Relaxed surfaces of Sr2MgIn3 (Fmmm)

Miller indices refer to the conventional cell with roughly a = 8.0 Å, b = 10.3 Å, c = 17.8 Å. A slab's termination, or an adsorbate's site, needn't be the most stable one. Unless it was free, the lattice is the bulk crystal's, which may come from another functional.

A (100) slab (12 In, 4 Mg and 8 Sr atoms), relaxed in RPBE with the first 4 atoms held:
24
Lattice="10.4127 0 0 -5.2063 9.0225 0 0 0 23.6258" pbc="T T F"
Sr 0 0 11.824
Sr 5.206 0 11.809
Sr -2.603 4.511 11.817
Sr 2.603 4.511 11.817
Sr -2.603 4.511 7.794
Sr 2.603 4.511 7.794
Sr 5.206 0 7.866
In 5.206 3.056 9.458
In 0 5.967 9.458
In 2.601 1.528 9.958
In 7.812 1.528 9.958
Mg 0 3.003 9.967
Mg 5.206 6.02 9.967
In -2.606 7.495 9.958
In 2.606 7.495 9.958
In 2.62 1.527 13.564
In 7.793 1.527 13.564
In 0 3.03 13.6
In 5.206 5.993 13.6
In -2.586 7.495 13.564
In 2.586 7.495 13.564
Mg 5.206 3.021 13.843
Mg 0 6.001 13.843
Sr 0 0 15.459

A (100) slab with H added as an adsorbate (1 H, 12 In, 4 Mg and 8 Sr atoms), relaxed in RPBE with the first 13 atoms held:
25
Lattice="10.4127 0 0 -5.2063 9.0225 0 0 0 23.6258" pbc="T T F"
Sr 0 0 6.916
Mg 5.206 3.021 8.533
Mg 0 6.001 8.533
In 2.62 1.527 8.811
In 7.793 1.527 8.811
In 0 3.03 8.775
In 5.206 5.993 8.775
In -2.586 7.495 8.811
In 2.586 7.495 8.811
Sr 0 0 10.551
Sr 5.206 0 10.567
Sr -2.603 4.511 10.559
Sr 2.603 4.511 10.559
In -2.55 7.474 12.305
In 2.55 7.474 12.305
In 2.591 1.518 12.382
In 7.821 1.518 12.382
Mg 0 3.03 12.494
In 5.206 3.021 12.581
Mg 5.206 6.14 12.709
In 0 5.945 13.162
Sr 5.206 0.093 14.461
Sr 2.938 4.633 14.602
Sr 7.475 4.633 14.602
H 5.206 5.73 14.731

A (100) slab with H added as an adsorbate (1 H, 12 In, 4 Mg and 8 Sr atoms), relaxed in RPBE with the first 13 atoms held:
25
Lattice="10.4127 0 0 -5.2063 9.0225 0 0 0 23.6258" pbc="T T F"
Sr 0 0 6.916
Mg 5.206 3.021 8.533
Mg 0 6.001 8.533
In 2.62 1.527 8.811
In 7.793 1.527 8.811
In 0 3.03 8.775
In 5.206 5.993 8.775
In -2.586 7.495 8.811
In 2.586 7.495 8.811
Sr 0 0 10.551
Sr 5.206 0 10.567
Sr -2.603 4.511 10.559
Sr 2.603 4.511 10.559
In 2.617 7.517 12.14
In 2.618 1.519 12.391
In 7.761 1.581 12.388
Mg 5.218 5.958 12.375
Mg 0.024 2.976 12.467
In -2.607 7.509 12.474
In -0.048 5.938 12.605
In 5.103 3.006 13.239
Sr -2.573 4.534 14.518
Sr 2.501 5.138 14.731
Sr 0.433 8.687 14.668
H 1.799 7.115 15.912

A (100) slab with H added as an adsorbate (1 H, 12 In, 4 Mg and 8 Sr atoms), relaxed in RPBE with the first 13 atoms held:
25
Lattice="10.4127 0 0 -5.2063 9.0225 0 0 0 23.6258" pbc="T T F"
Sr 0 0 6.916
Mg 5.206 3.021 8.533
Mg 0 6.001 8.533
In 2.62 1.527 8.811
In 7.793 1.527 8.811
In 0 3.03 8.775
In 5.206 5.993 8.775
In -2.586 7.495 8.811
In 2.586 7.495 8.811
Sr 0 0 10.551
Sr 5.206 0 10.567
Sr -2.603 4.511 10.559
Sr 2.603 4.511 10.559
In 7.799 1.524 12.334
In -2.59 7.499 12.337
In 2.613 1.537 12.389
Mg -0.003 3.015 12.371
Mg 5.21 6.011 12.363
In 2.591 7.485 12.388
In 5.211 3.049 12.878
In -0.007 5.974 12.909
Sr 5.21 0.008 14.469
Sr 2.613 4.511 14.538
Sr 7.793 4.507 14.794
H 7.692 4.468 16.999

A (100) slab with OH added as an adsorbate (1 H, 12 In, 4 Mg, 1 O and 8 Sr atoms), relaxed in RPBE with the first 13 atoms held:
26
Lattice="10.4127 0 0 -5.2063 9.0225 0 0 0 23.6258" pbc="T T F"
Sr 0 0 6.916
Mg 5.206 3.021 8.533
Mg 0 6.001 8.533
In 2.62 1.527 8.811
In 7.793 1.527 8.811
In 0 3.03 8.775
In 5.206 5.993 8.775
In -2.586 7.495 8.811
In 2.586 7.495 8.811
Sr 0 0 10.551
Sr 5.206 0 10.567
Sr -2.603 4.511 10.559
Sr 2.603 4.511 10.559
In -2.551 7.474 12.3
In 2.552 7.473 12.301
In 2.58 1.513 12.392
In 7.832 1.512 12.391
Mg -0.001 3.032 12.523
In 5.206 3.007 12.553
Mg 5.208 6.121 12.673
In 0.001 5.943 13.187
Sr 5.207 0.09 14.45
Sr 2.971 4.626 14.635
Sr 7.445 4.624 14.634
O 5.208 5.773 14.905
H 5.208 6.674 15.276

A (100) slab with OH added as an adsorbate (1 H, 12 In, 4 Mg, 1 O and 8 Sr atoms), relaxed in RPBE with the first 13 atoms held:
26
Lattice="10.4127 0 0 -5.2063 9.0225 0 0 0 23.6258" pbc="T T F"
Sr 0 0 6.916
Mg 5.206 3.021 8.533
Mg 0 6.001 8.533
In 2.62 1.527 8.811
In 7.793 1.527 8.811
In 0 3.03 8.775
In 5.206 5.993 8.775
In -2.586 7.495 8.811
In 2.586 7.495 8.811
Sr 0 0 10.551
Sr 5.206 0 10.567
Sr -2.603 4.511 10.559
Sr 2.603 4.511 10.559
In 7.824 1.501 12.128
Mg 0.006 3.058 12.386
In 2.553 7.442 12.394
In -2.589 7.508 12.374
In 2.595 1.515 12.453
Mg 5.231 6.048 12.477
In 5.161 3.084 12.623
In -0.109 6.01 13.21
Sr 2.624 4.493 14.517
Sr 5.62 0.334 14.688
Sr 7.696 3.814 14.792
O 7.026 1.829 16.001
H 7.58 1.468 16.713

A (100) slab with OH added as an adsorbate (1 H, 12 In, 4 Mg, 1 O and 8 Sr atoms), relaxed in RPBE with the first 13 atoms held:
26
Lattice="10.4127 0 0 -5.2063 9.0225 0 0 0 23.6258" pbc="T T F"
Sr 0 0 6.916
Mg 5.206 3.021 8.533
Mg 0 6.001 8.533
In 2.62 1.527 8.811
In 7.793 1.527 8.811
In 0 3.03 8.775
In 5.206 5.993 8.775
In -2.586 7.495 8.811
In 2.586 7.495 8.811
Sr 0 0 10.551
Sr 5.206 0 10.567
Sr -2.603 4.511 10.559
Sr 2.603 4.511 10.559
In 7.799 1.52 12.332
In -2.591 7.501 12.331
In 2.618 1.54 12.398
Mg -0.005 3.009 12.384
Mg 5.211 6.013 12.378
In 2.587 7.482 12.398
In 5.223 3.053 12.904
In -0.016 5.965 12.917
Sr 5.206 0 14.465
Sr 2.608 4.51 14.535
Sr 7.798 4.517 14.89
O 7.737 4.534 17.056
H 7.713 4.53 18.019

A (100) slab (12 In, 4 Mg and 8 Sr atoms), relaxed in RPBE with the first 13 atoms held:
24
Lattice="10.4127 0 0 -5.2063 9.0225 0 0 0 23.6258" pbc="T T F"
Sr 0 0 6.916
Mg 5.206 3.021 8.533
Mg 0 6.001 8.533
In 2.62 1.527 8.811
In 7.793 1.527 8.811
In 0 3.03 8.775
In 5.206 5.993 8.775
In -2.586 7.495 8.811
In 2.586 7.495 8.811
Sr 0 0 10.551
Sr 5.206 0 10.567
Sr -2.603 4.511 10.559
Sr 2.603 4.511 10.559
In 2.604 1.526 12.395
In 7.811 1.526 12.406
Mg 0 3.007 12.4
Mg 5.205 6.019 12.395
In -2.604 7.493 12.382
In 2.604 7.495 12.392
In 5.207 3.056 12.939
In 0 5.97 12.948
Sr 5.206 0 14.501
Sr 2.605 4.513 14.578
Sr 7.805 4.516 14.572

A (111) slab (12 In, 4 Mg and 8 Sr atoms), relaxed in RPBE with the first 12 atoms held:
24
Lattice="6.6373 0 0 -2.5534 9.583 0 0 0 25.5353" pbc="T T F"
In 5.625 3.258 10.731
Mg 1.023 8.071 10.744
Sr -2.296 9.478 11.247
Sr 2.304 4.684 11.253
In 3.576 1.287 11.746
In -1.013 6.118 11.755
In 1.528 2.166 13.781
In 3.576 6.997 13.79
Sr 4.848 3.6 14.282
Sr 0.258 8.39 14.288
Mg 6.13 0.214 14.791
In 1.528 5.027 14.804
In 3.568 4.149 8.018
In -1.086 8.965 8.028
Sr 4.604 0.845 8.106
Sr 0.014 5.694 8.134
Mg 1.341 2.27 8.885
In 3.387 7.058 8.961
In 3.765 1.227 16.574
Mg -0.826 6.014 16.65
Sr 0.501 2.59 17.402
Sr 2.548 7.44 17.43
In 3.585 4.135 17.517
In -0.952 8.902 17.507

A (111) slab with H added as an adsorbate (1 H, 12 In, 4 Mg and 8 Sr atoms), relaxed in RPBE with the first 16 atoms held:
25
Lattice="6.6373 0 0 -2.5534 9.583 0 0 0 25.5353" pbc="T T F"
In 3.568 4.149 6.768
In -1.086 8.965 6.778
Sr 4.604 0.845 6.856
Sr 0.014 5.694 6.884
Mg 1.341 2.27 7.635
In 3.387 7.058 7.711
In 5.625 3.258 9.481
Mg 1.023 8.071 9.494
Sr 2.304 4.684 10.003
Sr -2.296 9.478 9.997
In 3.576 1.287 10.496
In -1.013 6.118 10.505
In 1.528 2.166 12.531
In 3.576 6.997 12.54
Sr 4.848 3.6 13.032
Sr 0.258 8.39 13.038
In 1.549 5.023 13.697
Mg 6.175 0.206 13.811
In 3.735 1.178 15.433
Mg -0.719 6.017 15.754
In 3.727 4.063 16.195
In -1.125 8.989 16.265
Sr 0.559 2.909 16.386
Sr 2.392 7.203 16.382
H 0.617 5.457 17.053

A (111) slab with H added as an adsorbate (1 H, 12 In, 4 Mg and 8 Sr atoms), relaxed in RPBE with the first 16 atoms held:
25
Lattice="6.6373 0 0 -2.5534 9.583 0 0 0 25.5353" pbc="T T F"
In 3.568 4.149 6.768
In -1.086 8.965 6.778
Sr 4.604 0.845 6.856
Sr 0.014 5.694 6.884
Mg 1.341 2.27 7.635
In 3.387 7.058 7.711
In 5.625 3.258 9.481
Mg 1.023 8.071 9.494
Sr 2.304 4.684 10.003
Sr -2.296 9.478 9.997
In 3.576 1.287 10.496
In -1.013 6.118 10.505
In 1.528 2.166 12.531
In 3.576 6.997 12.54
Sr 4.848 3.6 13.032
Sr 0.258 8.39 13.038
Mg 6.205 0.203 13.753
In 1.591 4.993 13.808
In 3.776 1.15 15.348
Mg -0.852 6.098 15.428
In 3.716 4.075 16.136
Sr 0.608 2.65 16.296
Sr 2.531 7.431 16.271
In -0.972 8.929 16.358
H 2.395 4.171 17.482

A (111) slab with H added as an adsorbate (1 H, 12 In, 4 Mg and 8 Sr atoms), relaxed in RPBE with the first 16 atoms held:
25
Lattice="6.6373 0 0 -2.5534 9.583 0 0 0 25.5353" pbc="T T F"
In 3.568 4.149 6.768
In -1.086 8.965 6.778
Sr 4.604 0.845 6.856
Sr 0.014 5.694 6.884
Mg 1.341 2.27 7.635
In 3.387 7.058 7.711
In 5.625 3.258 9.481
Mg 1.023 8.071 9.494
Sr 2.304 4.684 10.003
Sr -2.296 9.478 9.997
In 3.576 1.287 10.496
In -1.013 6.118 10.505
In 1.528 2.166 12.531
In 3.576 6.997 12.54
Sr 4.848 3.6 13.032
Sr 0.258 8.39 13.038
Mg 6.145 0.19 13.68
In 1.641 5.009 13.823
Mg -0.891 6.091 15.341
In 3.695 1.194 15.353
H 5.345 4.154 15.405
Sr 0.45 2.551 16.118
Sr 2.487 7.481 16.296
In -1.024 8.886 16.331
In 3.541 4.103 16.489

A (111) slab with OH added as an adsorbate (1 H, 12 In, 4 Mg, 1 O and 8 Sr atoms), relaxed in RPBE with the first 16 atoms held:
26
Lattice="6.6373 0 0 -2.5534 9.583 0 0 0 25.5353" pbc="T T F"
In 3.568 4.149 6.768
In -1.086 8.965 6.778
Sr 4.604 0.845 6.856
Sr 0.014 5.694 6.884
Mg 1.341 2.27 7.635
In 3.387 7.058 7.711
In 5.625 3.258 9.481
Mg 1.023 8.071 9.494
Sr 2.304 4.684 10.003
Sr -2.296 9.478 9.997
In 3.576 1.287 10.496
In -1.013 6.118 10.505
In 1.528 2.166 12.531
In 3.576 6.997 12.54
Sr 4.848 3.6 13.032
Sr 0.258 8.39 13.038
In 1.558 5.018 13.721
Mg 6.157 0.214 13.805
In 3.697 1.154 15.442
Mg -0.802 6.056 15.683
In 3.732 4.033 16.15
In -1.214 9.018 16.268
Sr 0.544 3.004 16.473
Sr 2.319 7.153 16.459
O 0.503 5.517 17.259
H 0.016 5.725 18.076

A (111) slab (12 In, 4 Mg and 8 Sr atoms), relaxed in RPBE with the first 16 atoms held:
24
Lattice="6.6373 0 0 -2.5534 9.583 0 0 0 25.5353" pbc="T T F"
In 3.568 4.149 6.768
In -1.086 8.965 6.778
Sr 4.604 0.845 6.856
Sr 0.014 5.694 6.884
Mg 1.341 2.27 7.635
In 3.387 7.058 7.711
In 5.625 3.258 9.481
Mg 1.023 8.071 9.494
Sr 2.304 4.684 10.003
Sr -2.296 9.478 9.997
In 3.576 1.287 10.496
In -1.013 6.118 10.505
In 1.528 2.166 12.531
In 3.576 6.997 12.54
Sr 4.848 3.6 13.032
Sr 0.258 8.39 13.038
Mg 6.174 0.201 13.737
In 1.556 5.016 13.757
In 3.742 1.231 15.377
Mg -0.86 6.028 15.442
Sr 0.477 2.614 16.258
In 3.586 4.138 16.319
Sr 2.516 7.437 16.285
In -0.971 8.915 16.31
